Relaxed surfaces of Rb3Pd9Ge4Si2 (Cm)

Miller indices refer to the conventional cell with roughly a = 21.1 Å, b = 7.0 Å, c = 10.7 Å, beta = 120.5°. A slab's termination, or an adsorbate's site, needn't be the most stable one. Unless it was free, the lattice is the bulk crystal's, which may come from another functional.

A (310) slab (24 Ge, 54 Pd, 18 Rb and 12 Si atoms), relaxed in r2SCAN with the first 39 atoms held:
108
Lattice="10.7169 0 0 -5.3527 13.9265 0 0 0 29.4263" pbc="T T F"
Pd 0.056 8.797 12.286
Pd 5.325 12.936 12.545
Pd 5.324 3.666 12.574
Ge -3.393 11.629 13.345
Si 3.432 11.593 13.304
Si 3.431 2.369 13.372
Ge 7.324 2.362 13.365
Ge -1.594 7.017 13.38
Ge 1.722 7.013 13.375
Rb 0.026 2.621 13.664
Rb 5.42 7.275 13.677
Rb 0.011 11.952 13.717
Pd 2.706 0.063 13.789
Pd 2.704 4.641 13.799
Pd 8.121 4.69 13.798
Pd -2.595 9.256 13.762
Pd 2.715 9.277 13.757
Pd 2.733 13.872 13.751
Pd 5.324 1.395 14.544
Pd 5.325 10.652 14.525
Pd 0.056 5.682 14.987
Pd 2.733 11.714 15.622
Pd 2.704 2.469 15.682
Pd 8.121 2.461 15.73
Pd -2.595 7.078 15.65
Pd 2.715 7.071 15.671
Pd -2.647 11.734 15.745
Rb 5.417 4.452 15.775
Rb 0.047 9.108 15.791
Rb 5.395 13.733 15.771
Ge 3.646 0.095 16.104
Ge 7.13 0.057 16.061
Si 1.996 4.761 16.132
Si 8.832 4.756 16.126
Ge 3.675 9.348 16.068
Ge 7.12 9.344 16.063
Pd 0.056 3.497 16.881
Pd 5.325 7.636 17.141
Pd -0.029 12.293 17.17
Rb 5.411 4.092 7.646
Rb 0.071 8.234 7.879
Pd -0.029 4.179 8.115
Pd 5.322 8.762 8.111
Rb 5.411 12.719 8.105
Ge 2.033 3.082 8.727
Si 8.82 3.049 8.813
Ge 7.398 7.719 8.762
Ge -1.597 12.395 8.801
Ge 1.735 12.388 8.801
Si 3.435 7.744 8.885
Pd 8.214 0.724 9.244
Pd 8.043 5.334 9.249
Pd 2.607 0.688 9.257
Pd 2.775 5.455 9.269
Pd -2.469 10.046 9.303
Pd 2.61 10.017 9.31
Pd 0.034 2.064 10.064
Pd 5.383 6.703 10.108
Pd 0.061 11.059 10.434
Rb 5.402 0.888 10.787
Rb 0.044 5.374 11.028
Rb 5.428 9.965 11.031
Pd 8.118 3.141 11.082
Pd -2.58 12.421 11.072
Pd 2.696 12.424 11.1
Pd 2.679 3.138 11.158
Pd -2.61 7.779 11.163
Pd 2.71 7.806 11.157
Ge 1.701 0.7 11.496
Ge 9.098 0.718 11.486
Ge 7.063 5.332 11.482
Ge 3.712 5.355 11.501
Si -1.858 10.063 11.552
Si 1.973 10.091 11.568
Ge 1.665 1.739 17.947
Si 3.459 6.271 17.869
Ge 7.291 6.303 17.879
Si -1.883 10.97 17.944
Ge 1.93 10.977 17.921
Ge 9.169 1.737 17.962
Pd 2.727 3.939 18.338
Pd 8.105 3.913 18.347
Pd 2.723 8.537 18.309
Pd -2.63 8.642 18.337
Pd -2.66 13.222 18.335
Pd 2.78 13.275 18.33
Rb 5.389 11.006 18.385
Rb 5.419 1.609 18.623
Rb 0.015 6.324 18.663
Pd 5.338 5.274 19.082
Pd -0.021 9.926 19.131
Pd 0.053 0.361 19.41
Pd 2.883 6.367 20.127
Pd 2.59 1.699 20.176
Pd 8.229 1.709 20.195
Pd 7.889 6.397 20.196
Pd -2.584 11.022 20.177
Pd 2.678 11.035 20.213
Ge 3.666 3.968 20.633
Ge 7.153 3.991 20.629
Ge 1.846 8.656 20.613
Si -3.373 13.298 20.622
Si 3.479 13.308 20.624
Ge -1.767 8.655 20.662
Pd 5.408 12.226 21.326
Rb 5.382 8.322 21.411
Rb 0.053 3.414 21.52
Rb 0.048 12.546 21.668

A (40-1) slab (16 Ge, 36 Pd, 12 Rb and 8 Si atoms), relaxed in r2SCAN with the first 23 atoms held:
72
Lattice="7.0147 0 0 3.5074 18.4888 0 0 0 26.4085" pbc="T T F"
Ge 3.507 3.108 11.182
Si 7.015 9.02 11.22
Ge 3.507 15.423 11.192
Ge 3.507 9.558 11.612
Ge 7.015 15.514 11.745
Ge 7.015 3.206 11.766
Rb 0 0.001 13.018
Rb 3.507 6.145 13.09
Rb 7.015 12.346 13.088
Pd 2.066 3.123 13.238
Pd 4.948 3.123 13.238
Pd 5.578 9.313 13.17
Pd 8.452 9.313 13.17
Pd 4.935 15.489 13.245
Pd 9.094 15.489 13.245
Rb 3.507 0.116 13.294
Rb 7.015 6.278 13.318
Rb 3.507 12.466 13.309
Si 7.015 3.078 14.6
Ge 3.507 9.104 14.711
Ge 7.015 15.268 14.764
Si 7.015 9.574 15.104
Si 3.507 15.785 15.182
Rb 3.508 9.314 7.721
Rb 7.015 3.222 7.795
Rb 7.014 15.577 7.753
Pd 1.438 6.345 8.197
Pd 5.576 6.345 8.197
Pd 5.025 12.499 8.162
Pd 9.004 12.499 8.163
Si 7.015 12.357 9.362
Ge 3.507 6.004 9.462
Ge 3.507 18.184 9.628
Si 7.015 6.663 9.969
Ge 3.508 12.428 10.013
Si 3.508 0.526 10.089
Pd 1.451 1.581 10.489
Pd 5.564 1.582 10.489
Pd 5.563 10.785 10.508
Pd 8.467 10.785 10.509
Pd 5.545 13.956 10.546
Pd 8.485 13.956 10.545
Pd 5.591 17.149 10.491
Pd 8.438 17.147 10.491
Pd 1.488 4.779 10.581
Pd 5.526 4.779 10.58
Pd 2.072 7.824 10.588
Pd 4.943 7.823 10.588
Ge 3.507 3.092 15.336
Pd 1.424 1.56 15.759
Pd 5.591 1.559 15.759
Pd 1.477 4.644 15.786
Pd 5.538 4.645 15.785
Pd 1.481 7.771 15.82
Pd 5.533 7.772 15.82
Pd 4.995 10.86 15.751
Pd 9.034 10.86 15.751
Pd 5.578 16.981 15.794
Pd 8.451 16.981 15.794
Pd 4.974 13.94 15.851
Pd 9.056 13.94 15.85
Ge 3.507 6.136 16.307
Ge 7.014 12.322 16.315
Si 3.507 18.142 16.404
Ge 3.508 0.34 16.903
Ge 7.015 6.224 17.103
Ge 3.507 12.384 17.142
Pd 4.958 18.437 18.167
Pd 9.072 18.437 18.168
Rb 3.508 9.057 18.411
Rb 7.016 15.374 18.508
Rb 7.014 3.033 18.607

A (11-2) slab (24 Ge, 54 Pd, 18 Rb and 12 Si atoms), relaxed in r2SCAN with the first 46 atoms held:
108
Lattice="11.1439 0 0 -1.5807 14.8399 0 0 0 28.8226" pbc="T T F"
Ge 9.435 2.453 11.944
Rb 9.323 7.215 11.955
Pd 10.146 0.043 12.066
Pd 3.708 7.558 12.097
Pd 7.382 10.429 12.34
Pd -0.297 12.869 12.405
Pd 6.074 5.436 12.48
Si 6.743 3.097 12.567
Ge 6.105 8.054 12.614
Rb 5.258 13.165 12.578
Si 2.323 9.296 13.067
Ge 1.836 14.161 13.149
Pd 5.148 1.357 13.157
Rb 3.158 4.028 13.307
Pd 8.687 4.312 13.502
Pd 2.35 11.732 13.456
Pd 1.189 7.231 13.708
Pd -0.058 2.26 13.832
Pd 4.607 9.679 13.786
Ge -0.052 4.848 13.986
Rb -0.932 9.96 13.966
Pd 8.329 12.662 14.118
Ge -1.111 14.67 14.078
Rb 8.202 0.788 14.691
Ge 7.223 5.895 14.731
Ge 6.685 10.856 14.719
Pd 2.586 1.104 14.854
Pd 6.058 3.504 14.867
Pd 7.354 8.455 14.884
Pd 9.594 6.452 15.206
Pd 3.269 13.901 15.183
Rb 4.054 6.763 15.327
Pd 2.141 9.476 15.495
Ge 3.816 11.474 15.469
Si 4.886 1.492 15.573
Si 1.207 2.826 15.855
Ge 0.498 7.662 16.091
Rb 0.387 12.424 16.102
Pd 1.21 5.252 16.214
Pd 5.916 12.767 16.245
Pd 0.027 0.798 16.487
Pd 3.491 3.238 16.553
Pd 8.282 10.645 16.627
Rb 9.046 3.534 16.725
Si 8.951 8.306 16.715
Ge 8.313 13.263 16.762
Pd 1.488 2.214 8.221
Rb -0.911 13.253 8.219
Rb 3.609 8.632 8.445
Pd 2.318 14.791 8.615
Si 2.948 12.466 8.727
Ge 3.82 2.427 8.782
Rb 7.796 4.531 8.92
Si 0.213 3.96 9.03
Ge -0.315 8.795 9.015
Pd 1.298 10.867 9.247
Pd 0.315 6.365 9.391
Pd 4.837 13.757 9.447
Pd 10.093 1.96 9.681
Pd 2.537 4.373 9.726
Ge 7.235 14.529 9.667
Ge 7.786 9.499 9.825
Pd 7.266 11.992 9.907
Pd 6.275 7.639 10.299
Ge 4.579 5.729 10.446
Ge 5.072 0.668 10.619
Pd 9.91 10.657 10.72
Pd 5.138 3.304 10.761
Pd 2.138 13.082 10.855
Pd 7.412 1.27 10.981
Pd 1.073 8.602 11.07
Rb 1.776 1.345 11.208
Ge 1.714 6.208 11.339
Pd -0.03 4.217 11.413
Si 1.069 11.024 11.534
Si 8.602 12.456 11.716
Pd 7.354 6.623 17.248
Si 4.558 14.57 17.151
Ge 5.59 4.552 17.26
Rb 5.432 9.405 17.487
Pd 6.156 2.158 17.59
Pd -0.252 9.521 17.669
Pd 8.439 0.114 17.87
Pd 3.5 12.518 17.86
Pd 2.143 7.486 17.97
Ge 2.136 10.076 17.979
Pd 0.92 3.035 18.154
Ge 2.633 4.963 18.282
Rb 2.836 0.547 18.605
Pd 9.488 13.686 18.781
Pd 4.863 6.365 18.879
Pd 8.383 8.806 18.95
Ge 10.44 1.318 18.976
Ge 9.6 11.181 18.955
Pd 7.073 4.429 19.189
Pd 0.9 11.811 19.222
Rb 10.404 5.784 19.395
Pd 4.445 14.775 19.457
Ge 7.712 1.986 19.588
Si 7.125 6.84 19.645
Si 3.518 8.131 20.021
Pd 3.406 10.495 19.975
Ge 2.952 12.951 20.244
Rb 6.569 12.307 20.336
Pd 2.501 6.121 20.42
Pd 5.752 8.514 20.484
Rb 4.676 3.425 21.062
Rb 0.387 9.342 21.38

A (201) slab (16 Ge, 36 Pd, 12 Rb and 8 Si atoms), relaxed in r2SCAN with the first 21 atoms held:
72
Lattice="7.0147 0 0 3.5074 18.4788 0 0 0 26.4821" pbc="T T F"
Ge 3.507 9.754 11.32
Ge 7.015 15.923 11.294
Ge 7.015 9.325 11.682
Ge 3.507 15.471 11.677
Si 3.507 3.313 11.874
Rb 7.015 12.66 13.135
Rb 7.015 0.339 13.163
Pd 1.46 3.363 13.241
Pd 5.554 3.363 13.241
Rb 3.507 6.52 13.151
Pd 2.033 9.533 13.324
Pd 4.982 9.533 13.324
Pd 5.522 15.643 13.299
Pd 8.508 15.643 13.299
Rb 3.507 0.161 13.403
Rb 7.015 6.393 13.383
Rb 3.507 12.532 13.351
Si 3.507 3.406 14.617
Si 3.507 15.683 14.697
Ge 7.015 9.807 14.869
Si 3.507 9.262 15.242
Rb 3.52 3.28 7.713
Rb 7.003 9.403 7.837
Rb 3.611 15.605 7.903
Pd 1.531 6.267 8.248
Pd 2.061 0.209 8.294
Pd 4.961 0.2 8.29
Pd 5.487 6.272 8.253
Pd 8.873 12.514 8.287
Si 3.506 6.407 9.474
Si 6.969 12.635 9.512
Ge 7.016 0.596 9.562
Ge 3.625 12.389 9.884
Si 7.019 18.352 10.049
Ge 7.018 6.243 10.091
Pd 2.086 4.781 10.641
Pd 4.933 4.785 10.647
Pd 1.97 7.935 10.613
Pd 5.017 7.945 10.592
Pd 8.439 11.037 10.648
Pd 5.605 11.053 10.624
Pd 5.469 14.091 10.6
Pd 8.567 14.13 10.611
Pd 2.091 1.79 10.694
Pd 4.93 1.79 10.694
Pd 4.917 17.237 10.662
Pd 9.116 17.233 10.654
Ge 7.015 3.319 11.137
Ge 7.011 3.483 15.334
Ge 7.014 15.727 15.403
Pd 2.08 4.942 15.796
Pd 4.922 4.959 15.794
Pd 8.419 7.969 15.837
Pd 4.919 17.304 15.837
Pd 9.087 17.296 15.833
Pd 2.089 1.892 15.871
Pd 4.926 1.913 15.877
Pd 5.595 7.977 15.852
Pd 9.079 10.9 15.928
Pd 5.016 10.96 15.938
Pd 5.006 14.329 15.929
Pd 9.092 14.337 15.88
Ge 7.006 0.74 16.499
Ge 3.494 6.876 16.618
Ge 3.505 0.006 16.829
Ge 7.01 6.088 16.846
Si 3.522 12.62 16.806
Ge 6.335 12.705 17.256
Pd 8.566 12.663 18.031
Rb 3.502 3.571 18.52
Rb 7.095 9.462 18.575
Rb 3.471 15.834 18.616

A (31-1) slab (24 Ge, 54 Pd, 18 Rb and 12 Si atoms), relaxed in r2SCAN with the first 45 atoms held:
108
Lattice="11.1494 0 0 -2.9494 12.4643 0 0 0 30.3362" pbc="T T F"
Rb 8.327 3.267 12.212
Pd 5.04 1.423 12.516
Pd 2.741 3.424 12.492
Ge -0.318 7.227 12.491
Ge 2.37 11.384 12.509
Ge 7.8 8.223 12.945
Pd 4.739 12.143 12.885
Ge 5.129 3.985 12.992
Rb -0.892 12.252 13.183
Pd 6.322 6.248 13.365
Pd 0.084 2.461 13.685
Pd 7.34 10.795 13.669
Rb 4.411 8.94 13.811
Si 9.65 0.652 13.989
Ge 1.273 4.752 14.022
Pd -1.149 9.035 14.115
Pd 3.66 5.285 14.547
Pd 1.403 7.375 14.518
Si 1.131 9.793 14.504
Ge 6.78 1.415 14.582
Rb 9.227 5.45 14.818
Pd 2.39 11.865 15.002
Pd 6.296 3.967 15.324
Pd 7.221 8.068 15.374
Rb 3.379 2.071 15.509
Pd 8.956 2.246 15.72
Si 5.61 6.282 15.682
Pd 0.086 0.246 15.785
Ge 8.566 10.211 15.787
Ge 0.177 2.838 16.245
Pd -0.221 10.915 16.189
Si 3.005 6.9 16.287
Rb 5.29 11.09 16.455
Pd 1.387 5.1 16.599
Pd 2.312 9.218 16.553
Pd 6.246 1.238 17.029
Rb -0.616 7.737 17.148
Ge 7.527 3.39 17.445
Pd 4.948 7.894 17.428
Ge 1.889 11.697 17.426
Pd 7.247 5.893 17.451
Pd 9.895 4.148 17.82
Ge 1.806 0.228 17.881
Ge 7.336 8.455 17.927
Rb 4.264 4.257 18.118
Rb 7.925 7.304 7.378
Rb 1.843 4.379 7.931
Ge 5.43 3.831 8.078
Ge 0.16 11.874 8.227
Pd 2.607 8.01 8.518
Pd 3.988 1.809 8.558
Rb 6.969 0.732 8.934
Pd 5.148 6.201 8.936
Si 4.744 8.539 8.941
Ge 10.324 0.197 9.045
Pd 6.04 10.521 9.019
Pd 7.634 4.559 9.273
Pd 1.484 0.706 9.614
Pd 10.413 2.756 9.65
Si -1.19 5.142 9.609
Ge 1.22 9.619 9.569
Pd 0.079 7.247 10.029
Rb -2.016 9.816 10.178
Pd 4.961 3.624 10.474
Pd 1.11 12.064 10.555
Pd 3.649 10.166 10.676
Si 3.352 1.865 10.781
Pd 6.153 8.257 10.842
Ge 6.381 5.765 10.955
Si 0.817 2.411 11.348
Pd 8.75 6.427 11.28
Rb 2.997 6.576 11.414
Ge 6.105 10.836 11.381
Pd 0.085 4.714 11.64
Pd 10.369 0.579 11.678
Pd 1.002 9.266 12.056
Pd 8.583 10.741 18.273
Pd 1.39 2.802 18.606
Pd 2.23 6.959 18.584
Rb 9.636 1.072 18.869
Si 0.673 5.104 18.922
Ge 3.467 9.187 18.907
Pd 3.962 1.046 19.069
Si 6.27 1.763 19.374
Ge 8.984 5.9 19.459
Pd 5.941 9.81 19.507
Pd 3.564 11.813 19.47
Pd 7.589 3.891 19.883
Pd 8.564 8.405 20.11
Pd 1.266 0.289 20.279
Rb 0.355 10.195 20.259
Si 7.938 10.819 20.537
Pd 2.216 4.859 20.635
Pd 0.004 6.773 20.636
Ge 2.682 2.398 20.778
Pd 5.1 2.902 21.036
Ge 2.295 7.445 21.15
Pd 7.523 1.286 21.314
Pd 3.654 9.551 21.275
Si 5.136 11.42 21.285
Rb 5.713 6.882 21.578
Pd 8.647 5.557 21.826
Pd 7.102 12.29 22.092
Ge 7.226 3.59 22.293
Ge -1.53 7.719 22.322
Rb -0.263 3.294 22.458
Pd -2.345 9.995 22.463
Rb 4.844 0.11 22.901

A (31-2) slab (24 Ge, 54 Pd, 18 Rb and 12 Si atoms), relaxed in r2SCAN with the first 39 atoms held:
108
Lattice="11.1494 0 0 1.5799 14.8359 0 0 0 28.2733" pbc="T T F"
Pd 6.62 6.186 12.031
Si 9.447 14.088 12.096
Ge 8.36 4.125 12.17
Rb 8.6 8.842 12.304
Pd 7.826 1.693 12.503
Pd 3.033 9.122 12.452
Pd 0.76 7.087 12.768
Pd 10.628 12.081 12.801
Pd 7.167 14.526 12.828
Rb 11.147 -0.001 12.904
Si 11.23 4.765 12.893
Ge 11.795 9.681 12.95
Pd 1.666 2.999 13.413
Ge 3.386 0.908 13.565
Rb 3.637 5.625 13.705
Ge 4.502 10.758 13.65
Pd 9.269 5.929 13.795
Pd 5.669 8.431 13.817
Pd 4.387 13.33 13.874
Pd 6.919 3.834 14.206
Pd 2.114 11.292 14.178
Rb 7.7 11.581 14.317
Ge 6.418 1.425 14.529
Ge 6.9 6.352 14.528
Pd 9.718 14.228 14.511
Ge 10.699 7.584 15.002
Rb 9.819 2.433 15.073
Si 11.321 12.494 15.098
Pd 4.308 2.709 15.231
Pd 0.72 5.232 15.19
Pd 10.607 10.163 15.215
Pd 1.909 0.616 15.562
Pd 8.329 8.146 15.56
Rb 2.752 8.368 15.721
Si 2.776 13.137 15.676
Ge 1.945 3.156 15.908
Si 5.661 4.463 16.243
Pd 4.413 11.396 16.177
Ge 6.154 9.335 16.317
Rb 10.871 2.807 7.469
Rb 4.012 9.393 7.848
Si 11.651 8.779 8.146
Ge 1.637 13.371 8.328
Rb 6.092 0.046 8.517
Pd 5.114 3.836 8.537
Pd 11.688 11.159 8.486
Ge 2.779 4.414 8.757
Pd 1.783 6.869 8.809
Si 3.975 14.259 8.793
Pd 2.851 1.817 8.87
Pd 9.419 9.496 8.964
Ge 7.104 10.447 9.322
Ge 6.662 5.48 9.404
Pd 5.518 12.513 9.472
Rb 9.895 6.175 9.719
Pd 0.298 0.59 9.795
Pd 6.586 8.002 9.758
Pd 7.822 3.345 9.917
Pd 4.303 6.061 10.031
Pd 10.86 13.492 10.081
Ge 9.019 1.161 10.23
Pd 11.93 8.942 10.478
Ge 10.278 11.131 10.481
Ge 1.689 2.362 10.899
Si 2.438 7.274 11.007
Rb 2.612 11.85 10.964
Pd 1.678 4.949 11.087
Pd 8.133 12.345 11.059
Pd 4.584 14.812 11.104
Pd 10.486 2.924 11.363
Pd 5.698 10.207 11.367
Rb 4.964 3.008 11.537
Si 4.99 7.918 11.496
Ge 5.782 12.742 11.845
Rb 6.356 14.219 16.523
Pd 11.991 14.324 16.62
Pd 5.618 6.935 16.668
Pd 6.804 2.474 16.949
Pd 9.666 12.31 16.883
Ge 8.036 0.065 17.026
Pd 3.378 4.944 16.96
Si 8.953 9.972 16.988
Rb 8.782 5.46 17.138
Ge 1.089 6.082 17.528
Pd 10.59 8.282 17.53
Ge 0.724 1.07 17.931
Pd 0.487 3.748 17.864
Pd 7.033 11.165 17.89
Pd 3.461 13.651 17.881
Pd 9.437 1.734 18.203
Pd 4.676 9.178 18.256
Rb 1.413 11.008 18.279
Pd 5.896 4.705 18.541
Ge 4.243 6.742 18.729
Ge 4.688 11.643 18.721
Pd 1.951 7.698 19.033
Pd 6.929 0.548 19.115
Si 7.499 2.99 19.24
Pd 9.511 10.397 19.188
Ge 8.521 12.801 19.205
Rb 3.781 2.338 19.436
Pd 6.205 13.338 19.51
Pd 10.861 5.935 19.562
Si 9.805 3.772 19.673
Ge 10.803 8.42 19.974
Pd 0.312 2.209 20.097
Rb 7.245 8.013 20.184
Rb 11.434 14.164 20.632

A (111) slab (24 Ge, 54 Pd, 18 Rb and 12 Si atoms), relaxed in r2SCAN with the first 48 atoms held:
108
Lattice="11.1439 0 0 2.9399 12.4666 0 0 0 30.7869" pbc="T T F"
Pd 9.695 7.142 12.149
Pd 10.595 2.85 12.204
Pd 8.671 11.602 12.624
Rb 1.381 5.55 12.72
Ge 4.469 1.384 12.887
Pd 6.92 5.747 12.989
Ge 10.138 9.608 12.963
Pd 4.453 4.054 13.3
Si 4.636 6.488 13.326
Pd 2.063 1.901 13.391
Ge 13.085 10.567 13.413
Rb 7.679 2.114 13.662
Pd 3.374 8.554 13.801
Pd 10.579 0.59 14.284
Pd 9.666 4.729 14.28
Rb 5.363 11.2 14.371
Si 11.264 2.911 14.544
Ge 8.418 7.019 14.537
Pd 10.951 11.391 14.656
Pd 6.021 7.566 14.999
Pd 8.434 9.695 14.97
Si 8.667 12.113 15.022
Ge 2.811 3.573 15.148
Rb 11.635 7.73 15.333
Pd 3.502 5.979 15.427
Pd 4.463 1.702 15.459
Pd 2.455 10.414 15.857
Rb 6.367 4.393 15.997
Ge 3.921 8.421 16.241
Si 9.406 0.013 16.336
Pd 9.669 2.432 16.319
Pd 11.907 4.533 16.3
Pd 7.107 0.755 16.678
Ge 9.535 5.042 16.826
Ge 6.79 9.209 16.81
Rb 1.579 0.937 16.983
Pd 8.387 7.318 17.141
Pd 7.487 11.61 17.086
Pd 3.523 3.604 17.561
Rb 10.317 10.018 17.657
Ge 2.261 5.852 17.824
Ge 4.99 1.609 17.9
Pd 4.712 10.215 17.926
Pd 2.246 8.522 18.237
Pd 10.999 6.369 18.328
Si 13.572 10.956 18.263
Ge 7.937 2.569 18.35
Rb 5.471 6.582 18.599
Rb 12.986 9.829 7.91
Pd 5.904 0.129 8.139
Pd 9.142 1.431 8.188
Ge 9.298 10.206 8.195
Rb 7.993 6.599 8.332
Pd 6.823 10.255 8.293
Si 6.946 2.164 8.466
Rb 2.927 2.512 8.517
Ge 4.346 6.157 8.544
Pd 5.714 4.135 9.017
Pd 4.591 8.559 9.455
Pd 0.517 0.303 9.567
Ge 10.707 2.639 9.572
Si 5.023 10.952 9.55
Pd 2.224 6.9 9.798
Si 11.078 7.428 10.138
Pd 8.292 3.144 10.166
Pd 10.578 5.113 10.151
Ge 7.947 11.501 10.162
Pd 9.804 9.438 10.467
Pd 5.65 1.551 10.605
Rb 11.481 12.224 10.836
Pd 4.747 5.94 10.961
Pd 2.994 0.038 11.335
Ge 6.12 3.926 11.375
Pd 3.59 10.45 11.379
Si 3.457 8.021 11.452
Pd 12.293 8.731 11.775
Rb 6.818 8.795 11.809
Ge 8.949 4.784 11.912
Ge 0.593 0.579 11.959
Pd 9.405 0.608 18.737
Pd 8.299 5.043 19.194
Pd 7.495 9.183 19.197
Rb 11.288 3.34 19.405
Ge 6.25 11.46 19.36
Si 9.042 7.312 19.477
Pd 5.768 3.349 19.595
Pd 3.305 1.623 19.928
Si 3.494 4.081 19.88
Pd 3.827 12.086 19.871
Ge 11.769 8.171 20.092
Pd 2.178 6.164 20.325
Pd 12.472 10.585 20.268
Pd 8.363 2.543 20.748
Rb 9.487 12.226 20.704
Ge 10.007 0.624 21.203
Si 7.033 4.6 21.242
Pd 7.45 6.975 21.194
Pd 9.664 8.739 21.249
Pd 4.719 5.213 21.525
Ge 7.363 9.594 21.712
Pd 6.134 11.755 21.715
Ge 1.52 1.201 21.831
Pd 2.334 3.546 21.812
Rb 3.94 9.118 21.891
Pd 12.146 7.639 22.377
Rb 10.135 5.04 22.811
Ge 2.579 5.831 22.78
Rb 4.95 2.288 23.285

A (310) slab (24 Ge, 54 Pd, 18 Rb and 12 Si atoms), relaxed in r2SCAN with the first 39 atoms held:
108
Lattice="10.7169 0 0 -5.3527 13.9265 0 0 0 29.7151" pbc="T T F"
Pd 0.056 8.797 12.286
Pd 5.325 12.936 12.545
Pd 5.324 3.666 12.574
Ge -3.393 11.629 13.345
Si 3.432 11.593 13.304
Si 3.431 2.369 13.372
Ge 7.324 2.362 13.365
Ge -1.594 7.017 13.38
Ge 1.722 7.013 13.375
Rb 0.026 2.621 13.664
Rb 5.42 7.275 13.677
Rb 0.011 11.952 13.717
Pd 2.706 0.063 13.789
Pd 2.704 4.641 13.799
Pd 8.121 4.69 13.798
Pd -2.595 9.256 13.762
Pd 2.715 9.277 13.757
Pd 2.733 13.872 13.751
Pd 5.324 1.395 14.544
Pd 5.325 10.652 14.525
Pd 0.056 5.682 14.987
Pd 2.733 11.714 15.622
Pd 2.704 2.469 15.682
Pd 8.121 2.461 15.73
Pd -2.595 7.078 15.65
Pd 2.715 7.071 15.671
Pd -2.647 11.734 15.745
Rb 5.417 4.452 15.775
Rb 0.047 9.108 15.791
Rb 5.395 13.733 15.771
Ge 3.646 0.095 16.104
Ge 7.13 0.057 16.061
Si 1.996 4.761 16.132
Si 8.832 4.756 16.126
Ge 3.675 9.348 16.068
Ge 7.12 9.344 16.063
Pd 0.056 3.497 16.881
Pd 5.325 7.636 17.141
Pd -0.029 12.293 17.17
Rb 0.044 0.264 7.192
Rb 5.414 3.899 7.807
Rb 0.07 7.979 7.839
Pd -0.049 4.109 8.092
Ge 2.046 3.095 8.744
Si 8.78 3.041 8.824
Ge 7.38 7.757 8.813
Ge -1.587 12.392 8.796
Ge 1.723 12.381 8.796
Si 3.456 7.791 8.933
Pd 2.626 0.687 9.261
Pd 8.185 0.714 9.252
Pd 8.008 5.335 9.252
Pd 2.835 5.465 9.272
Pd 2.421 9.945 9.327
Pd -2.28 9.98 9.318
Pd 5.381 6.893 9.996
Pd 0.03 2.08 10.12
Rb 5.427 10.604 10.119
Pd 0.061 11.097 10.473
Rb 5.399 0.856 10.838
Rb 0.048 5.396 11
Pd 8.097 3.153 11.094
Pd -2.536 12.435 11.082
Pd 2.653 12.435 11.108
Pd 2.702 3.157 11.164
Pd -2.661 7.809 11.196
Pd 2.764 7.832 11.198
Ge 1.702 0.699 11.494
Ge 9.091 0.714 11.488
Ge 3.758 5.379 11.499
Ge 7.027 5.352 11.476
Si -1.875 10.08 11.597
Si 1.985 10.107 11.612
Ge 1.666 1.738 17.943
Si 3.459 6.264 17.885
Ge 7.291 6.298 17.901
Ge 1.92 10.969 17.946
Ge 9.165 1.732 17.958
Si -1.898 10.978 17.95
Pd 2.722 3.941 18.333
Pd 8.116 3.918 18.343
Pd 2.787 8.551 18.319
Pd -2.696 8.657 18.341
Pd -2.671 13.223 18.339
Pd 2.781 13.263 18.335
Rb 0.021 6.528 18.377
Rb 5.386 10.989 18.388
Rb 5.42 1.55 18.698
Pd 5.333 5.278 19.091
Pd -0.067 9.978 19.099
Pd 0.053 0.366 19.407
Pd 2.821 6.327 20.142
Pd 2.564 1.717 20.181
Pd 8.258 1.725 20.201
Pd 7.985 6.35 20.206
Pd -2.656 11.04 20.182
Pd 2.765 11.048 20.218
Ge 3.662 3.965 20.633
Ge 7.159 3.987 20.628
Si -3.376 13.325 20.63
Si 3.49 13.333 20.629
Ge -1.94 8.705 20.707
Ge 2.066 8.699 20.678
Pd 0.068 7.622 21.301
Pd 5.414 12.228 21.326
Rb 0.053 3.726 21.364
Rb 5.408 8.069 21.591
Rb 0.055 12.283 21.772
